Relaxed structures from a DFT study of interstitial Ni at the 30° Shockley partial in Si (Fd-3m)

They can include metastable forms and reference structures, such as a clean host or a free molecule. Learned potentials proposed many of the starting structures, and made any amorphous part.

The defect in the dipole's cell (NiSi576, charge +2), relaxed in r2SCAN:
577
Lattice="20.5541 -18.8822 0.9265 19.5229 18.8822 -0.7957 0 0 15.3992" pbc="T T T"
Si 11.99 9.024 -0.324
Si 27.568 9.826 -0.264
Si 16.499 5.887 -0.154
Si 25.385 6.671 -0.176
Si 25.363 9.022 -0.186
Si 14.233 9.791 -0.211
Si 14.264 12.155 -0.195
Si 16.551 3.53 -0.086
Si 23.231 3.53 -0.073
Si 23.174 5.885 -0.127
Si 18.725 6.666 -0.125
Si 18.705 9.024 -0.141
Si 20.929 9.806 -0.137
Si 20.937 12.165 -0.107
Si 16.495 12.957 -0.115
Si 23.156 12.95 -0.136
Si 23.191 15.308 -0.066
Si 21.021 2.743 -0.048
Si 16.543 15.323 -0.045
Si 18.79 16.107 -0.019
Si 12.377 -0.407 0.141
Si 18.917 -0.395 0.081
Si 14.551 0.391 0.068
Si 21.124 0.387 0.061
Si 25.759 -2.746 0.247
Si 12.421 -2.774 0.267
Si 28.085 -6.665 0.398
Si 10.287 -6.029 0.437
Si 10.281 -3.721 0.436
Si 30.294 -3.456 0.412
Si 30.319 -5.846 0.495
Si 8.047 -6.723 0.554
Si 5.874 -2.77 0.668
Si 32.563 -2.775 0.786
Si 5.952 -0.389 0.845
Si 3.785 0.412 0.942
Si 39.543 -0.409 1.075
Si 37.34 0.381 1.144
Si 4.064 2.766 1.168
Si 6.33 3.531 1.243
Si 32.859 -0.436 1.348
Si 6.375 5.894 1.321
Si 33.104 3.641 1.422
Si 33.131 5.975 1.483
Si 8.623 6.643 1.519
Si 28.704 6.719 1.613
Si 28.689 9.058 1.633
Si 10.868 9.823 1.576
Si 9.184 -0.62 1.715
Si 10.948 2.696 1.68
Si 30.915 2.859 1.662
Si 13.135 5.88 1.678
Si 26.508 5.897 1.738
Si 15.357 9.026 1.733
Si 24.253 9.8 1.748
Si 13.173 3.517 1.761
Si 26.555 3.543 1.789
Si 19.843 5.882 1.809
Si 15.367 6.664 1.757
Si 22.061 6.664 1.799
Si 22.037 9.019 1.785
Si 17.587 9.808 1.78
Si 17.604 12.169 1.81
Si 24.252 12.151 1.773
Si 19.833 12.953 1.825
Si 28.846 -0.376 1.939
Si 24.486 0.391 1.938
Si 17.68 2.745 1.862
Si 24.355 2.746 1.852
Si 19.899 3.526 1.867
Si 19.882 15.313 1.901
Si 22.107 16.108 1.879
Si 15.596 -0.397 2.042
Si 22.278 -0.398 1.976
Si 11.244 0.371 2.039
Si 17.804 0.392 2.003
Si 17.965 -16.125 2.107
Si 20.188 -15.321 2.085
Si 20.181 -3.531 2.113
Si 15.726 -2.751 2.13
Si 22.4 -2.751 2.117
Si 20.243 -12.96 2.16
Si 22.472 -12.177 2.173
Si 15.827 -12.149 2.212
Si 15.826 -9.799 2.236
Si 22.49 -9.816 2.201
Si 18.043 -9.02 2.198
Si 24.722 -9.039 2.245
Si 18.019 -6.666 2.183
Si 24.712 -6.676 2.222
Si 13.571 -5.901 2.246
Si 20.237 -5.887 2.172
Si 13.526 -3.548 2.194
Si 26.9 -3.526 2.212
Si 26.943 -5.89 2.298
Si 9.167 -2.878 2.327
Si 29.121 -2.703 2.282
Si 30.921 0.595 2.272
Si 29.194 -9.86 2.4
Si 11.388 -9.059 2.353
Si 11.374 -6.721 2.373
Si 31.435 -6.682 2.457
Si 6.941 -5.954 2.498
Si 6.959 -3.615 2.544
Si 33.668 -3.685 2.65
Si 33.702 -6.004 2.668
Si 7.254 0.37 2.696
Si 35.995 -2.813 2.826
Si 2.715 -0.405 2.859
Si 0.521 0.4 2.917
Si 36.261 -0.403 3.07
Ni 34.118 -1.548 3.238
Si 34.141 0.633 3.168
Si 7.477 2.709 3.152
Si 34.211 2.945 3.337
Si 32.028 6.726 3.435
Si 9.747 3.435 3.537
Si 29.8 3.711 3.548
Si 9.752 5.825 3.477
Si 29.791 6.022 3.549
Si 11.991 9.026 3.531
Si 11.987 6.646 3.578
Si 27.583 9.812 3.586
Si 14.317 2.738 3.727
Si 27.659 2.767 3.716
Si 16.494 5.883 3.698
Si 23.184 5.884 3.721
Si 18.72 6.664 3.725
Si 25.396 6.675 3.671
Si 18.705 9.024 3.708
Si 25.369 9.026 3.663
Si 14.233 9.797 3.653
Si 20.928 9.807 3.712
Si 14.265 12.162 3.695
Si 20.943 12.167 3.74
Si 16.501 12.948 3.743
Si 23.165 12.952 3.712
Si 27.712 0.401 3.838
Si 21.029 2.744 3.8
Si 16.544 3.525 3.766
Si 23.239 3.528 3.775
Si 16.549 15.309 3.824
Si 23.213 15.312 3.778
Si 18.785 16.107 3.839
Si 18.958 -0.393 3.919
Si 25.535 -0.397 3.91
Si 14.439 0.388 3.95
Si 21.165 0.389 3.898
Si 21.277 -16.114 4.006
Si 23.517 -15.319 4.024
Si 19.059 -2.748 4.028
Si 12.225 -0.425 4.048
Si 16.926 -15.273 4.056
Si 23.579 -12.958 4.102
Si 16.936 -12.923 4.124
Si 19.154 -12.153 4.093
Si 19.156 -9.798 4.121
Si 21.379 -9.024 4.123
Si 21.357 -6.668 4.106
Si 16.905 -5.888 4.109
Si 23.583 -5.893 4.132
Si 16.849 -3.535 4.054
Si 23.529 -3.536 4.064
Si 12.414 -2.771 4.124
Si 25.75 -2.744 4.103
Si 25.82 -12.184 4.163
Si 25.847 -9.816 4.184
Si 14.716 -9.024 4.171
Si 14.694 -6.674 4.16
Si 28.098 -6.655 4.248
Si 12.508 -9.825 4.251
Si 28.087 -9.037 4.298
Si 10.244 -5.909 4.294
Si 30.337 -5.832 4.342
Si 10.222 -3.549 4.3
Si 30.35 -3.439 4.26
Si 8.045 -6.723 4.406
Si 5.916 -2.789 4.509
Si 32.641 -2.749 4.623
Si 6.131 -0.427 4.633
Si 3.922 0.395 4.745
Si 30.958 0.595 4.719
Si 33.031 -0.376 5.04
Si 39.487 -0.407 4.959
Si 37.291 0.405 5.035
Si 4.084 2.758 5.007
Si 6.346 3.523 5.077
Si 6.387 5.892 5.162
Si 33.121 3.655 5.303
Si 33.138 5.985 5.349
Si 30.938 2.852 5.378
Si 8.632 6.649 5.364
Si 10.875 9.844 5.426
Si 10.921 2.683 5.545
Si 13.126 5.868 5.532
Si 28.701 6.721 5.51
Si 28.689 9.059 5.507
Si 13.158 3.501 5.616
Si 26.548 3.547 5.64
Si 26.503 5.9 5.595
Si 15.361 6.653 5.61
Si 22.063 6.664 5.644
Si 15.357 9.015 5.586
Si 22.037 9.018 5.633
Si 17.589 9.8 5.632
Si 24.252 9.798 5.597
Si 24.249 12.148 5.627
Si 28.999 -0.359 5.693
Si 17.685 2.746 5.708
Si 24.349 2.746 5.71
Si 19.902 3.527 5.714
Si 19.845 5.883 5.656
Si 17.613 12.16 5.662
Si 19.839 12.952 5.673
Si 19.896 15.312 5.745
Si 22.122 16.109 5.721
Si 15.632 -0.397 5.847
Si 17.83 0.393 5.824
Si 24.452 0.392 5.831
Si 20.185 -15.314 5.943
Si 22.253 -0.399 5.854
Si 17.958 -16.108 5.976
Si 20.242 -12.954 6.015
Si 22.471 -12.17 6.027
Si 18.017 -6.665 6.038
Si 20.236 -5.887 6.025
Si 13.532 -3.552 6.042
Si 20.178 -3.532 5.966
Si 15.731 -2.752 5.971
Si 22.395 -2.752 5.97
Si 11.089 0.352 5.988
Si 15.833 -12.142 6.064
Si 15.827 -9.794 6.09
Si 22.492 -9.808 6.052
Si 18.044 -9.018 6.051
Si 24.725 -9.031 6.097
Si 24.72 -6.667 6.071
Si 13.576 -5.904 6.089
Si 26.954 -5.878 6.144
Si 26.925 -3.51 6.058
Si 29.163 -2.691 6.12
Si 29.202 -9.851 6.249
Si 11.388 -9.061 6.181
Si 11.377 -6.724 6.175
Si 31.445 -6.655 6.31
Si 9.141 -2.869 6.304
Si 6.935 -5.956 6.352
Si 6.941 -3.618 6.423
Si 33.688 -5.895 6.519
Si 33.729 -3.523 6.585
Si 7.089 0.4 6.647
Si 35.989 -2.763 6.672
Si 2.777 -0.404 6.656
Si 0.581 0.402 6.726
Si 36.16 -0.401 6.946
Si 9.14 -0.617 6.958
Si 7.448 2.728 7.022
Si 33.958 0.427 7.063
Si 34.169 2.79 7.188
Si 9.745 5.832 7.33
Si 32.028 6.735 7.293
Si 9.732 3.445 7.393
Si 29.859 3.542 7.384
Si 29.834 5.905 7.392
Si 11.983 6.65 7.427
Si 11.991 9.03 7.377
Si 27.568 9.826 7.436
Si 16.5 5.885 7.548
Si 25.385 6.672 7.524
Si 25.363 9.022 7.514
Si 14.231 9.808 7.494
Si 14.257 12.177 7.516
Si 27.858 0.418 7.631
Si 14.33 2.738 7.574
Si 27.666 2.765 7.558
Si 16.552 3.529 7.615
Si 23.231 3.531 7.626
Si 23.174 5.885 7.573
Si 18.726 6.665 7.576
Si 18.707 9.023 7.56
Si 20.929 9.806 7.562
Si 20.939 12.165 7.593
Si 16.498 12.952 7.581
Si 23.157 12.95 7.564
Si 23.194 15.308 7.635
Si 25.643 -0.394 7.729
Si 21.021 2.743 7.652
Si 16.556 15.314 7.655
Si 18.798 16.107 7.68
Si 21.292 -16.113 7.85
Si 12.377 -0.408 7.841
Si 18.917 -0.395 7.78
Si 14.551 0.391 7.768
Si 21.123 0.388 7.759
Si 16.867 -15.306 7.915
Si 23.53 -15.321 7.864
Si 23.586 -12.96 7.946
Si 19.137 -12.168 7.946
Si 16.841 -3.532 7.906
Si 23.537 -3.532 7.91
Si 19.051 -2.749 7.879
Si 25.764 -2.745 7.946
Si 16.915 -12.949 7.978
Si 25.827 -12.19 8.008
Si 19.151 -9.809 7.972
Si 25.848 -9.82 8.031
Si 14.709 -9.026 8.025
Si 21.375 -9.028 7.974
Si 14.683 -6.676 8.014
Si 21.36 -6.67 7.955
Si 16.895 -5.887 7.962
Si 23.587 -5.891 7.98
Si 12.421 -2.775 7.967
Si 12.492 -9.804 8.107
Si 28.086 -9.039 8.147
Si 28.091 -6.658 8.099
Si 10.287 -6.03 8.138
Si 10.281 -3.721 8.136
Si 30.331 -3.443 8.131
Si 30.325 -5.835 8.198
Si 8.047 -6.723 8.254
Si 5.876 -2.769 8.368
Si 32.6 -2.715 8.515
Si 5.952 -0.389 8.544
Si 3.785 0.414 8.641
Si 39.553 -0.408 8.772
Si 37.362 0.398 8.833
Si 4.065 2.767 8.868
Si 6.332 3.534 8.943
Si 32.826 -0.379 8.994
Si 6.378 5.898 9.021
Si 33.119 3.611 9.15
Si 33.137 5.951 9.193
Si 8.627 6.65 9.218
Si 28.704 6.718 9.312
Si 28.689 9.057 9.333
Si 10.876 9.84 9.275
Si 9.183 -0.619 9.414
Si 10.949 2.697 9.379
Si 30.911 2.871 9.359
Si 13.135 5.881 9.377
Si 26.507 5.898 9.437
Si 15.356 9.028 9.431
Si 24.253 9.801 9.448
Si 13.173 3.518 9.46
Si 26.554 3.544 9.487
Si 19.843 5.882 9.509
Si 15.366 6.666 9.455
Si 22.061 6.664 9.499
Si 22.038 9.019 9.485
Si 17.587 9.808 9.48
Si 17.604 12.17 9.51
Si 24.253 12.151 9.473
Si 19.833 12.953 9.524
Si 28.836 -0.378 9.641
Si 24.484 0.391 9.636
Si 17.681 2.744 9.561
Si 24.354 2.746 9.551
Si 19.9 3.526 9.567
Si 19.885 15.312 9.601
Si 22.109 16.109 9.58
Si 15.597 -0.397 9.742
Si 22.277 -0.398 9.675
Si 11.244 0.372 9.738
Si 17.804 0.391 9.703
Si 17.968 -16.115 9.81
Si 20.191 -15.317 9.785
Si 20.18 -3.532 9.812
Si 15.726 -2.751 9.829
Si 22.398 -2.752 9.814
Si 20.244 -12.959 9.861
Si 15.825 -12.152 9.917
Si 22.473 -12.176 9.873
Si 15.825 -9.803 9.939
Si 22.49 -9.815 9.901
Si 18.041 -9.023 9.899
Si 24.722 -9.038 9.945
Si 18.018 -6.668 9.884
Si 24.712 -6.676 9.921
Si 13.571 -5.901 9.947
Si 20.237 -5.888 9.872
Si 13.525 -3.547 9.894
Si 26.904 -3.526 9.912
Si 26.943 -5.89 9.997
Si 9.168 -2.877 10.027
Si 29.128 -2.705 9.988
Si 30.896 0.612 9.971
Si 29.201 -9.85 10.1
Si 11.387 -9.057 10.058
Si 11.373 -6.72 10.076
Si 31.45 -6.66 10.156
Si 6.941 -5.954 10.197
Si 6.96 -3.614 10.244
Si 33.698 -5.907 10.357
Si 33.743 -3.541 10.422
Si 7.253 0.371 10.395
Si 36.01 -2.775 10.513
Si 2.717 -0.405 10.559
Si 0.526 0.401 10.617
Si 36.289 -0.422 10.748
Si 34.121 0.378 10.853
Si 7.477 2.709 10.851
Si 34.201 2.76 11.025
Si 32.031 6.717 11.137
Si 9.747 3.435 11.236
Si 29.797 3.716 11.249
Si 9.752 5.826 11.176
Si 29.791 6.025 11.249
Si 11.991 9.028 11.227
Si 11.987 6.648 11.275
Si 14.23 9.808 11.344
Si 27.583 9.812 11.286
Si 14.317 2.738 11.426
Si 27.657 2.769 11.415
Si 16.495 5.882 11.395
Si 23.184 5.884 11.421
Si 18.72 6.665 11.425
Si 25.396 6.675 11.371
Si 18.704 9.025 11.408
Si 25.368 9.026 11.363
Si 20.928 9.807 11.411
Si 14.251 12.177 11.368
Si 20.942 12.167 11.44
Si 16.491 12.952 11.437
Si 23.164 12.952 11.412
Si 27.7 0.402 11.536
Si 21.03 2.743 11.5
Si 16.544 3.524 11.465
Si 23.239 3.528 11.475
Si 16.545 15.313 11.516
Si 23.213 15.312 11.479
Si 18.784 16.106 11.537
Si 18.959 -0.394 11.619
Si 25.527 -0.398 11.609
Si 14.439 0.388 11.649
Si 21.165 0.389 11.598
Si 21.277 -16.114 11.706
Si 23.517 -15.32 11.724
Si 19.059 -2.749 11.727
Si 12.225 -0.424 11.747
Si 16.883 -15.315 11.756
Si 16.921 -12.957 11.823
Si 23.579 -12.959 11.801
Si 19.139 -12.171 11.793
Si 19.148 -9.812 11.821
Si 21.372 -9.032 11.822
Si 21.353 -6.674 11.805
Si 16.905 -5.89 11.809
Si 23.579 -5.897 11.831
Si 16.849 -3.536 11.754
Si 23.523 -3.54 11.761
Si 12.414 -2.77 11.824
Si 25.742 -2.747 11.797
Si 25.82 -12.185 11.863
Si 25.845 -9.818 11.883
Si 14.715 -9.026 11.872
Si 14.694 -6.675 11.86
Si 28.092 -6.661 11.947
Si 12.51 -9.832 11.952
Si 28.085 -9.04 11.998
Si 10.242 -5.906 11.994
Si 30.33 -5.843 12.042
Si 10.222 -3.547 12
Si 30.34 -3.456 11.974
Si 8.045 -6.723 12.106
Si 5.916 -2.789 12.209
Si 32.623 -2.738 12.339
Si 6.131 -0.427 12.333
Si 3.921 0.394 12.447
Si 30.937 0.606 12.427
Si 39.493 -0.408 12.661
Si 37.298 0.395 12.732
Si 4.084 2.757 12.707
Si 32.985 -0.414 12.754
Si 6.346 3.522 12.776
Si 6.386 5.89 12.861
Si 33.137 3.605 12.971
Si 33.144 5.946 13.038
Si 30.935 2.859 13.081
Si 8.631 6.646 13.063
Si 10.873 9.837 13.125
Si 10.92 2.683 13.244
Si 13.125 5.868 13.23
Si 28.701 6.721 13.212
Si 28.689 9.059 13.207
Si 13.157 3.501 13.315
Si 26.548 3.547 13.34
Si 26.502 5.901 13.295
Si 15.361 6.653 13.304
Si 22.063 6.664 13.344
Si 15.356 9.015 13.276
Si 22.036 9.018 13.333
Si 17.586 9.804 13.33
Si 24.252 9.798 13.297
Si 24.248 12.148 13.327
Si 28.984 -0.359 13.39
Si 17.685 2.746 13.407
Si 24.349 2.746 13.41
Si 19.902 3.527 13.413
Si 19.845 5.883 13.355
Si 17.606 12.167 13.359
Si 19.836 12.951 13.372
Si 19.891 15.311 13.446
Si 22.118 16.109 13.42
Si 15.632 -0.397 13.546
Si 17.83 0.393 13.524
Si 24.45 0.391 13.532
Si 20.181 -15.318 13.642
Si 22.251 -0.4 13.554
Si 17.955 -16.118 13.669
Si 20.238 -12.959 13.713
Si 22.467 -12.173 13.725
Si 18.016 -6.669 13.738
Si 20.234 -5.89 13.725
Si 13.532 -3.551 13.742
Si 20.177 -3.534 13.665
Si 15.731 -2.751 13.671
Si 22.393 -2.754 13.669
Si 11.088 0.353 13.687
Si 15.829 -12.154 13.76
Si 15.825 -9.803 13.788
Si 22.489 -9.812 13.751
Si 18.041 -9.024 13.75
Si 24.722 -9.034 13.796
Si 24.715 -6.67 13.77
Si 13.576 -5.904 13.788
Si 26.949 -5.882 13.843
Si 26.907 -3.515 13.753
Si 29.137 -2.694 13.812
Si 29.2 -9.855 13.948
Si 11.387 -9.059 13.876
Si 11.377 -6.723 13.873
Si 31.442 -6.664 14.008
Si 9.141 -2.868 14.005
Si 6.934 -5.956 14.052
Si 6.941 -3.618 14.123
Si 33.688 -5.911 14.213
Si 33.725 -3.543 14.273
Si 7.088 0.399 14.347
Si 35.982 -2.766 14.367
Si 2.775 -0.404 14.358
Si 0.578 0.4 14.431
Si 36.152 -0.406 14.64
Si 9.14 -0.616 14.658
Si 7.447 2.727 14.722
Si 33.94 0.393 14.786
Si 34.159 2.763 14.885
Si 9.744 5.83 15.03
Si 32.028 6.731 14.973
Si 9.731 3.443 15.092
Si 29.86 3.541 15.088
Si 29.835 5.904 15.093
Si 11.983 6.646 15.126
Si 27.857 0.419 15.333
Si 14.33 2.738 15.273
Si 27.667 2.765 15.258
Si 25.642 -0.395 15.43
Si 21.29 -16.114 15.548
Si 16.858 -15.323 15.611
Si 23.528 -15.323 15.564
Si 23.584 -12.962 15.645
Si 19.133 -12.174 15.645
Si 16.841 -3.532 15.605
Si 23.533 -3.533 15.61
Si 19.051 -2.749 15.579
Si 16.911 -12.961 15.674
Si 25.825 -12.193 15.707
Si 19.149 -9.814 15.671
Si 25.845 -9.824 15.73
Si 14.709 -9.027 15.72
Si 21.373 -9.032 15.673
Si 14.683 -6.677 15.712
Si 21.358 -6.672 15.655
Si 16.896 -5.887 15.66
Si 23.585 -5.893 15.68
Si 12.493 -9.807 15.797
Si 28.083 -9.045 15.846
